Relaxed point defects in SbK3S3 (P213)

Each is one defect in a periodic cell, named by the atoms that it adds and removes. Nearby atoms may have rearranged, and its site needn't be the most stable one. Unless it was free, the lattice is the bulk crystal's, which may come from another functional.

S in place of one K atom (K23S25Sb8, charge +2, atomic moments summing to 0.6 μB), loosely relaxed in r2SCAN+rVV10:
56
Lattice="9.3854 9.3854 0 9.3854 0 -9.3854 0 9.3854 -9.3854" pbc="T T T"
Sb 15.993 17.012 -16.817
S 15.623 14.655 -16.616
Sb 11.941 11.939 -16.233
S 9.765 11.852 -15.326
K 10.104 8.831 -14.817
K 18.186 14.745 -14.669
S 7.075 8.188 -14.545
S 11.681 15.645 -13.728
K 14.761 14.773 -13.529
K 13.584 18.214 -13.487
K 13.537 8.852 -13.408
S 14.362 11.792 -12.765
K 11.028 12.294 -12.333
Sb 16.701 11.463 -12.076
Sb 7.25 11.432 -12.017
S 7.995 4.412 -11.785
S 7.972 13.754 -11.783
S 10.706 9.109 -11.733
Sb 11.355 6.782 -11.511
Sb 11.587 15.767 -11.341
S 10.358 18.039 -11.081
K 7.755 7.712 -10.973
S 4.423 7.043 -10.761
S 13.657 7.006 -10.76
K 3.981 10.049 -9.965
K 13.394 10.062 -10.032
K 5.303 13.549 -9.984
K 14.709 13.501 -9.963
S 16.438 10.721 -9.787
S 7.036 10.763 -9.683
S 11.831 3.405 -9.051
S 11.801 12.713 -9.054
S 0.867 8.695 -9.012
K 8.761 3.882 -8.764
K 9.957 9.95 -8.794
K 8.786 13.35 -8.815
S 9.087 16.522 -8.306
S 9.114 7.029 -7.97
K 12.311 6.455 -7.785
K 3.181 6.339 -7.66
Sb 6.779 7.305 -7.353
S 6.126 4.977 -7.064
S 12.678 9.689 -6.974
S 3.485 9.77 -6.907
Sb 12.062 12.043 -6.725
K 6.319 1.826 -6.366
K 6.479 11.022 -6.325
S 9.727 11.832 -6.055
K 9.981 8.819 -5.311
K 8.815 5.327 -5.232
S 6.997 7.997 -5.021
S 2.306 6.184 -4.473
K 5.283 5.316 -4.084
S 4.892 2.331 -3.237
K 1.635 3.228 -3.061
K 7.339 7.676 -1.791

S in place of one K atom (K23S25Sb8, charge +4, atomic moments summing to 0.6 μB), loosely relaxed in r2SCAN+rVV10:
56
Lattice="9.3854 9.3854 0 9.3854 0 -9.3854 0 9.3854 -9.3854" pbc="T T T"
S 9.437 9.445 -18.718
Sb 15.848 17.057 -16.695
S 15.582 14.701 -16.596
Sb 11.85 11.842 -16.309
S 9.684 11.81 -15.399
K 10.045 8.807 -14.763
K 18.179 14.747 -14.654
S 7.011 8.137 -14.438
K 13.534 8.809 -13.471
K 14.68 14.685 -13.478
S 11.568 15.595 -13.456
K 13.51 18.187 -13.414
S 14.686 11.576 -12.563
Sb 17.043 11.465 -12.313
K 10.913 12.28 -12.338
Sb 7.267 11.38 -11.985
S 8.14 4.331 -11.761
S 7.984 13.702 -11.782
S 10.787 9.134 -11.722
Sb 11.381 6.791 -11.51
Sb 11.467 15.838 -11.098
K 7.814 7.806 -10.97
S 13.703 6.988 -10.797
S 4.335 7.014 -10.636
K 13.43 9.982 -9.988
K 4.006 10.052 -9.973
K 5.302 13.535 -9.971
K 14.748 13.511 -9.977
S 16.971 10.317 -9.784
S 7.051 10.782 -9.642
S 11.804 3.36 -9.092
S 11.826 12.716 -9.078
K 9.975 9.971 -8.798
K 8.789 13.431 -8.791
K 8.803 4.001 -8.722
S 8.999 16.985 -8.453
S 9.156 7.04 -7.988
K 12.287 6.431 -7.871
K 3.26 6.298 -7.548
Sb 6.813 7.262 -7.396
S 6.183 4.918 -7.094
S 3.346 9.666 -6.975
S 12.718 9.711 -6.948
Sb 12.066 12.066 -6.722
K 6.427 10.908 -6.496
K 6.291 1.845 -6.134
S 9.717 11.833 -6.056
K 9.988 8.793 -5.342
K 8.808 5.309 -5.237
S 6.991 7.992 -5.077
S 2.293 6.188 -4.477
K 5.271 5.277 -4.124
S 4.915 2.301 -3.201
K 1.836 3.255 -3.104
K 7.4 7.397 -1.995
S 10.322 8.998 -1.782

S in place of one K atom (K23S25Sb8, charge -2, atomic moments summing to 0.6 μB), loosely relaxed in r2SCAN+rVV10:
56
Lattice="9.3854 9.3854 0 9.3854 0 -9.3854 0 9.3854 -9.3854" pbc="T T T"
K 9.955 10.006 -18.21
Sb 16.129 16.733 -16.817
S 15.484 14.417 -16.362
Sb 12.033 12.051 -16.143
S 9.688 11.835 -15.517
K 9.969 8.823 -14.681
S 6.954 8.135 -14.55
K 18.186 14.742 -14.633
S 11.725 15.517 -13.758
K 13.576 8.851 -13.525
K 13.514 18.181 -13.395
K 14.893 14.93 -13.154
S 14.369 11.782 -12.717
K 11.115 12.49 -12.43
Sb 16.68 11.245 -12.104
S 8.178 4.079 -11.94
Sb 7.325 11.396 -11.885
S 10.936 9.253 -11.772
S 7.984 13.75 -11.741
Sb 11.092 16.22 -11.498
Sb 11.354 6.89 -11.438
S 13.718 7.018 -10.766
S 3.912 6.906 -10.618
S 7.221 6.83 -10.24
K 4.12 9.937 -10.004
K 13.47 10.047 -10.002
K 14.769 13.58 -10.009
K 5.274 13.587 -9.922
S 16.457 10.741 -9.708
S 7.009 10.976 -9.521
S 11.82 3.283 -9.104
S 11.782 12.664 -9.132
K 8.826 4.176 -8.93
K 9.834 9.774 -8.901
K 8.789 13.5 -8.743
S 9.113 16.489 -7.999
Sb 7.114 7.145 -7.82
S 9.515 6.94 -7.655
K 3.086 6.355 -7.599
K 12.538 6.351 -7.621
S 6.199 4.971 -7.111
S 3.27 9.709 -6.995
S 12.69 9.705 -6.966
Sb 12.028 12.037 -6.798
K 6.363 1.749 -6.382
K 6.362 10.988 -6.344
S 9.703 11.838 -6.133
K 9.981 8.858 -5.273
K 8.795 5.309 -5.172
S 6.986 8.052 -5.093
S 2.3 6.158 -4.376
K 5.346 5.39 -4.106
S 5.019 2.333 -3.262
K 1.785 3.058 -3.083
S 10.749 9.26 -2.337
K 7.653 7.737 -1.753

K in place of one S atom (K25S23Sb8, charge +1), relaxed in r2SCAN+rVV10:
56
Lattice="9.3854 9.3854 0 9.3854 0 -9.3854 0 9.3854 -9.3854" pbc="T T T"
K 10.101 9.971 -18.303
Sb 16.273 16.939 -16.896
S 15.527 14.676 -16.481
Sb 12.023 11.961 -16.084
K 10.299 8.511 -14.829
K 8.576 11.567 -14.843
K 18.199 14.747 -14.721
S 7.192 8.467 -14.63
S 11.819 15.432 -13.776
K 13.558 18.125 -13.583
K 13.55 8.803 -13.499
K 14.767 14.646 -13.486
S 14.46 11.668 -12.584
K 11.378 12.472 -12.215
Sb 16.792 11.462 -11.966
S 8.184 13.399 -12.018
Sb 7.177 11.172 -11.873
S 8.02 4.434 -11.836
S 10.811 9.103 -11.792
Sb 11.499 16.113 -11.458
Sb 11.477 6.759 -11.45
K 7.747 7.688 -11.079
S 4.451 6.993 -10.808
S 13.806 7.001 -10.785
K 4.006 9.995 -10.008
K 13.472 9.982 -9.99
K 5.241 13.493 -9.879
K 14.751 13.542 -9.873
S 16.55 10.864 -9.595
S 6.956 10.809 -9.512
S 11.769 3.286 -9.075
S 11.81 12.732 -9.013
K 8.893 4.195 -8.922
K 9.887 10.007 -8.913
K 8.737 13.501 -8.872
S 9.211 16.492 -8.118
S 9.012 7.156 -8.019
K 3.071 6.386 -7.765
K 12.449 6.293 -7.702
Sb 6.706 7.142 -7.278
S 3.341 9.594 -7.021
S 12.406 9.634 -7.031
S 6.461 4.705 -6.909
K 5.686 1.649 -6.655
Sb 11.824 12.001 -6.69
K 6.166 11.11 -6.364
S 9.482 11.828 -6.168
K 9.908 8.86 -5.348
K 8.986 5.554 -5.206
S 6.974 7.929 -4.99
S 2.377 5.982 -4.364
K 5.398 5.241 -3.997
S 4.931 2.257 -3.264
K 1.692 3.022 -2.99
S 10.82 9.039 -2.389
K 7.76 7.815 -1.711

K in place of one S atom (K25S23Sb8, charge +3), loosely relaxed in r2SCAN+rVV10:
56
Lattice="9.3854 9.3854 0 9.3854 0 -9.3854 0 9.3854 -9.3854" pbc="T T T"
K 9.997 10.034 -18.305
Sb 16.207 16.848 -16.892
S 15.47 14.539 -16.5
Sb 12.702 12.791 -15.921
S 11.834 10.593 -15.61
K 10.225 8.09 -14.912
K 18.175 14.583 -14.801
S 7.149 8.282 -14.602
K 9.103 10.858 -14.111
S 11.813 15.256 -13.948
K 13.535 8.844 -13.57
K 13.528 18.171 -13.557
K 14.881 14.839 -13.449
S 14.522 11.745 -12.739
K 11.462 12.413 -12.196
S 8.133 13.123 -12.09
Sb 16.833 11.473 -12.034
S 8.099 4.426 -11.857
S 10.731 9.026 -11.916
Sb 6.907 11.029 -11.738
Sb 11.495 6.703 -11.554
Sb 11.462 15.992 -11.53
K 7.778 7.615 -11.086
S 13.809 7.078 -10.917
S 4.359 6.986 -10.807
K 13.484 10.03 -10.081
K 14.743 13.521 -9.996
K 5.267 13.641 -9.978
K 3.877 9.947 -9.775
S 16.526 10.876 -9.676
S 6.796 10.861 -9.345
S 11.801 12.672 -9.134
K 9.872 10.018 -8.99
K 8.74 13.444 -8.959
K 8.783 4.218 -8.901
S 11.832 3.714 -8.7
S 9.129 16.459 -8.218
S 9.006 7.16 -8.057
K 12.434 6.747 -7.904
K 3.176 6.055 -7.776
Sb 6.697 7.271 -7.336
S 6.25 4.873 -7.063
S 12.589 9.692 -7.066
Sb 11.952 12.016 -6.796
K 5.942 1.724 -6.575
K 6.611 11.027 -6.217
S 9.63 11.752 -6.212
K 10.007 8.755 -5.421
K 8.853 5.406 -5.274
S 6.996 7.95 -5.021
S 2.44 5.853 -4.44
K 5.428 5.184 -4.048
K 1.607 2.963 -3.217
S 4.683 2.271 -3.02
S 10.772 8.907 -2.392
K 7.681 7.859 -1.782

K in place of one S atom (K25S23Sb8, charge +2, atomic moments summing to 0.5 μB), loosely relaxed in r2SCAN+rVV10:
56
Lattice="9.3854 9.3854 0 9.3854 0 -9.3854 0 9.3854 -9.3854" pbc="T T T"
K 9.926 10.011 -18.277
Sb 16.19 16.853 -16.89
S 15.449 14.576 -16.504
S 12.254 9.851 -16.134
Sb 12.233 12.271 -16.087
K 10.194 7.983 -14.876
K 18.15 14.582 -14.798
S 7.165 8.316 -14.605
K 9.455 10.837 -14.156
S 11.754 15.548 -13.788
K 13.576 8.784 -13.506
K 14.782 14.852 -13.496
K 13.557 18.233 -13.536
S 14.427 11.748 -12.727
S 8.227 13.153 -12.153
K 11.476 12.734 -12.135
Sb 16.741 11.51 -12.024
S 8.023 4.463 -11.878
S 10.778 9.011 -11.904
Sb 7.01 11.046 -11.862
Sb 11.514 6.682 -11.484
Sb 11.444 16.225 -11.458
K 7.746 7.672 -11.069
S 13.823 7.027 -10.815
S 4.391 7.063 -10.772
K 13.45 10.02 -10.051
K 14.699 13.574 -9.981
K 5.239 13.551 -9.93
K 3.932 9.993 -9.816
S 16.462 10.902 -9.667
S 6.904 10.829 -9.471
S 11.805 12.719 -9.056
S 11.708 3.417 -8.98
K 9.924 10.017 -8.983
K 8.73 13.46 -8.978
K 8.739 4.24 -8.929
S 9.104 16.442 -8.229
S 9.034 7.176 -8.039
K 3.146 6.249 -7.763
K 12.411 6.53 -7.778
Sb 6.724 7.33 -7.305
S 6.213 4.946 -7.052
S 12.586 9.678 -7.053
Sb 11.919 11.999 -6.735
K 5.941 1.776 -6.457
K 6.419 11.057 -6.297
S 9.574 11.755 -6.214
K 10.007 8.802 -5.355
K 8.929 5.386 -5.338
S 7.037 7.963 -4.977
S 2.465 5.794 -4.342
K 5.49 5.238 -4.012
S 4.802 2.335 -3.131
K 1.619 2.953 -3.071
S 10.79 9.151 -2.342
K 7.72 7.891 -1.746

K in place of one Sb atom (K25S24Sb7, charge -2), relaxed in r2SCAN+rVV10:
56
Lattice="9.3854 9.3854 0 9.3854 0 -9.3854 0 9.3854 -9.3854" pbc="T T T"
K 10.167 10.162 -17.997
Sb 16.069 16.683 -16.677
S 15.415 14.324 -16.431
K 12.331 12.318 -15.837
S 9.356 11.756 -15.26
K 10.093 8.816 -14.752
K 18.208 14.647 -14.648
S 7.018 7.932 -14.349
S 11.732 15.423 -13.847
K 13.486 8.753 -13.523
K 13.515 18.205 -13.513
K 14.752 14.753 -13.409
S 14.313 11.736 -12.738
K 10.882 12.315 -12.465
Sb 7.413 11.456 -12.086
Sb 16.678 11.487 -12.103
S 7.939 4.423 -11.76
S 10.799 9.066 -11.688
S 8.002 13.816 -11.737
Sb 11.48 16.059 -11.484
Sb 11.452 6.692 -11.356
K 7.757 7.747 -11.025
S 4.418 7.007 -10.842
S 13.813 7.033 -10.775
K 13.43 10.036 -10.071
K 4.019 10.082 -9.957
K 5.25 13.479 -10.022
K 14.654 13.512 -9.95
S 16.477 10.758 -9.792
S 7.082 10.783 -9.716
S 11.762 3.514 -9.424
S 11.741 12.672 -9.101
K 9.949 9.95 -8.826
K 8.822 4.016 -8.691
K 8.703 13.424 -8.737
S 9.064 7.082 -7.99
S 8.997 16.471 -8.015
K 12.312 6.305 -7.895
K 2.993 6.417 -7.706
Sb 6.692 7.414 -7.315
S 5.978 5.093 -7.091
S 3.526 9.34 -7.015
S 12.675 9.688 -7.031
Sb 12.022 12.025 -6.764
K 6.315 10.877 -6.459
K 6.425 1.685 -6.39
S 9.69 11.745 -6.096
K 10.042 8.706 -5.35
K 8.756 5.247 -5.295
S 7.044 7.996 -4.954
S 2.291 5.984 -4.293
K 5.336 5.339 -4.049
S 5.09 2.293 -3.408
K 1.691 3.001 -2.97
S 10.767 8.99 -2.299
K 7.747 7.737 -1.65

K in place of one Sb atom (K25S24Sb7, charge -1, atomic moments summing to 0.6 μB), relaxed in r2SCAN+rVV10:
56
Lattice="9.3854 9.3854 0 9.3854 0 -9.3854 0 9.3854 -9.3854" pbc="T T T"
K 10.12 10.121 -18.053
Sb 16.071 16.678 -16.684
S 15.407 14.32 -16.423
K 12.443 12.442 -15.741
S 9.456 11.726 -15.301
K 10.077 8.763 -14.745
K 18.2 14.635 -14.655
S 7.017 7.946 -14.361
S 11.738 15.413 -13.851
K 13.489 8.774 -13.521
K 13.506 18.196 -13.524
K 14.768 14.77 -13.391
S 14.309 11.742 -12.75
K 10.904 12.328 -12.398
Sb 7.377 11.457 -12.079
Sb 16.672 11.478 -12.103
S 7.953 4.409 -11.76
S 10.781 9.039 -11.687
S 7.994 13.802 -11.745
Sb 11.472 16.058 -11.488
Sb 11.458 6.69 -11.395
K 7.733 7.727 -11.052
S 4.404 7.009 -10.824
S 13.804 7.027 -10.787
K 13.431 10.036 -10.068
K 4.022 10.077 -10.012
K 5.249 13.486 -10.002
K 14.641 13.504 -9.959
S 16.468 10.759 -9.788
S 7.078 10.769 -9.737
S 11.739 3.497 -9.341
S 11.739 12.673 -9.1
K 9.949 9.954 -8.825
K 8.776 4.02 -8.701
K 8.709 13.426 -8.736
S 9.019 7.088 -8.003
S 9.002 16.464 -8.013
K 12.331 6.379 -7.877
K 2.997 6.414 -7.728
Sb 6.683 7.376 -7.297
S 5.996 5.055 -7.08
S 3.497 9.435 -7.038
S 12.675 9.683 -7.037
Sb 12.024 12.021 -6.764
K 6.428 1.652 -6.382
K 6.392 10.907 -6.438
S 9.693 11.741 -6.094
K 8.782 5.238 -5.291
K 10.044 8.712 -5.346
S 7.037 7.986 -4.958
S 2.301 6 -4.332
K 5.335 5.335 -4.045
S 5.057 2.298 -3.392
K 1.667 3.009 -2.97
S 10.767 8.993 -2.307
K 7.748 7.736 -1.644

Sb in place of one K atom (K23S24Sb9, charge +4), loosely relaxed in r2SCAN+rVV10:
56
Lattice="9.3854 9.3854 0 9.3854 0 -9.3854 0 9.3854 -9.3854" pbc="T T T"
K 9.864 9.876 -18.259
S 17.906 16.541 -17.278
Sb 15.677 16.573 -16.493
Sb 11.925 11.939 -16.194
S 15.237 14.157 -15.847
S 9.578 11.761 -15.562
K 18.359 14.681 -14.754
K 9.869 8.783 -14.633
S 6.62 7.522 -14.033
S 12.278 15.261 -13.964
K 13.5 8.91 -13.481
K 13.366 18.381 -13.453
Sb 14.737 14.747 -13.381
S 14.158 12.279 -12.867
Sb 16.578 11.649 -12.443
K 10.864 12.209 -12.414
S 7.521 4.724 -12.101
Sb 7.336 11.465 -11.958
S 8.049 13.784 -11.715
S 10.828 9.129 -11.649
S 10.845 17.92 -11.587
Sb 11.63 15.691 -11.547
Sb 11.456 6.796 -11.419
S 4.702 6.635 -11.212
K 7.885 7.888 -10.848
S 13.77 7.02 -10.696
S 16.533 10.842 -10.222
K 4.101 9.893 -9.982
K 13.433 10.044 -9.973
K 14.675 13.37 -9.756
K 5.263 13.506 -9.842
S 7.091 10.83 -9.626
S 11.737 3.188 -9.155
S 11.762 12.769 -9.01
K 8.757 4.113 -8.852
K 10.014 10.017 -8.726
K 8.774 13.437 -8.696
K 12.197 6.321 -7.874
S 9.131 7.095 -7.902
K 3.145 6.315 -7.468
Sb 6.798 7.357 -7.274
S 6.156 5.034 -6.994
S 3.16 9.59 -7.001
S 12.778 9.762 -6.978
Sb 12.085 12.085 -6.685
K 6.309 10.879 -6.547
K 6.301 1.925 -6.198
S 9.771 11.783 -5.965
K 10.049 8.788 -5.303
K 8.894 5.281 -5.234
S 7.028 8.065 -4.953
S 2.357 6.189 -4.36
K 5.374 5.396 -3.979
S 5.009 2.375 -3.184
K 1.908 3.172 -3.059
K 7.627 7.626 -1.73

Sb in place of one K atom (K23S24Sb9, charge +2), relaxed in r2SCAN+rVV10:
56
Lattice="9.3854 9.3854 0 9.3854 0 -9.3854 0 9.3854 -9.3854" pbc="T T T"
Sb 9.785 9.805 -18.331
Sb 15.972 16.968 -16.688
S 15.506 14.611 -16.566
Sb 11.882 11.9 -16.22
S 9.532 11.656 -15.648
K 18.155 14.735 -14.677
K 9.951 8.766 -14.628
S 6.943 8.06 -14.36
K 13.462 8.814 -13.545
K 14.647 14.679 -13.472
S 11.562 15.544 -13.545
K 13.444 18.184 -13.399
S 14.57 11.595 -12.597
K 10.979 12.342 -12.353
Sb 16.933 11.44 -12.153
Sb 7.293 11.421 -11.96
S 8.035 4.382 -11.791
S 7.974 13.752 -11.754
S 10.809 9.144 -11.661
Sb 11.394 6.791 -11.445
Sb 11.419 15.983 -11.183
K 7.756 7.777 -10.973
S 13.724 6.991 -10.769
S 4.36 6.956 -10.699
K 4.101 9.975 -9.995
K 14.718 13.466 -9.955
K 13.512 9.987 -9.944
K 5.196 13.488 -9.947
S 16.801 10.593 -9.729
S 7.071 10.828 -9.607
S 11.646 3.109 -9.18
S 11.803 12.688 -9.061
K 8.739 4.11 -8.778
K 9.97 9.982 -8.758
K 8.789 13.531 -8.759
S 9.015 16.838 -8.145
S 9.122 7.081 -7.923
K 12.314 6.389 -7.775
K 3.127 6.302 -7.607
Sb 6.771 7.31 -7.331
S 6.108 4.976 -7.067
S 3.052 9.546 -7.116
S 12.674 9.696 -6.924
Sb 12.032 12.043 -6.715
K 6.365 10.973 -6.415
K 6.282 1.774 -6.205
S 9.69 11.83 -6.054
K 8.789 5.211 -5.266
K 9.971 8.808 -5.219
S 6.972 7.989 -4.999
S 2.27 6.14 -4.398
K 5.277 5.305 -4.063
S 4.954 2.299 -3.227
K 1.742 3.159 -3.061
S 10.585 9.028 -1.915
K 7.531 7.552 -1.805

Sb in place of one K atom (K23S24Sb9, charge +1, atomic moments summing to 0.5 μB), relaxed in r2SCAN+rVV10:
56
Lattice="9.3854 9.3854 0 9.3854 0 -9.3854 0 9.3854 -9.3854" pbc="T T T"
Sb 15.972 16.891 -16.729
S 15.51 14.534 -16.541
Sb 11.994 12.018 -16.15
S 9.68 11.74 -15.459
K 10.035 8.789 -14.686
K 18.146 14.72 -14.638
S 6.982 8.066 -14.422
S 11.587 15.571 -13.635
K 14.647 14.715 -13.477
K 13.506 8.809 -13.425
K 13.476 18.202 -13.436
S 14.367 11.708 -12.657
K 11.018 12.347 -12.397
Sb 16.72 11.447 -12.084
Sb 7.308 11.431 -11.984
S 7.965 4.397 -11.759
S 7.966 13.77 -11.751
S 10.752 9.094 -11.663
Sb 11.377 6.754 -11.439
Sb 11.41 16.018 -11.276
K 7.746 7.725 -10.979
S 4.337 7.015 -10.729
S 13.703 6.98 -10.742
K 13.432 10.02 -9.972
K 5.22 13.481 -9.957
K 14.671 13.498 -9.951
K 4.104 9.999 -9.922
S 16.523 10.654 -9.773
S 7.092 10.81 -9.637
S 11.724 3.141 -9.138
S 11.774 12.714 -9.052
Sb 0.678 9.522 -8.984
K 8.747 3.916 -8.751
K 9.966 9.965 -8.757
K 8.779 13.507 -8.76
S 9.055 16.735 -8.172
S 9.102 7.023 -7.962
K 12.302 6.333 -7.755
K 3.101 6.417 -7.636
Sb 6.761 7.292 -7.343
S 6.084 4.968 -7.061
S 3.362 9.71 -6.891
S 12.662 9.708 -6.938
Sb 12.03 12.059 -6.713
K 6.365 1.74 -6.311
K 6.376 11.03 -6.338
S 9.692 11.833 -6.053
K 8.782 5.235 -5.258
K 9.958 8.806 -5.284
S 6.978 7.972 -5.012
S 2.277 6.117 -4.395
K 5.275 5.295 -4.062
S 4.963 2.293 -3.239
K 1.642 3.11 -3
S 10.509 9.023 -2.06
K 7.497 7.632 -1.78
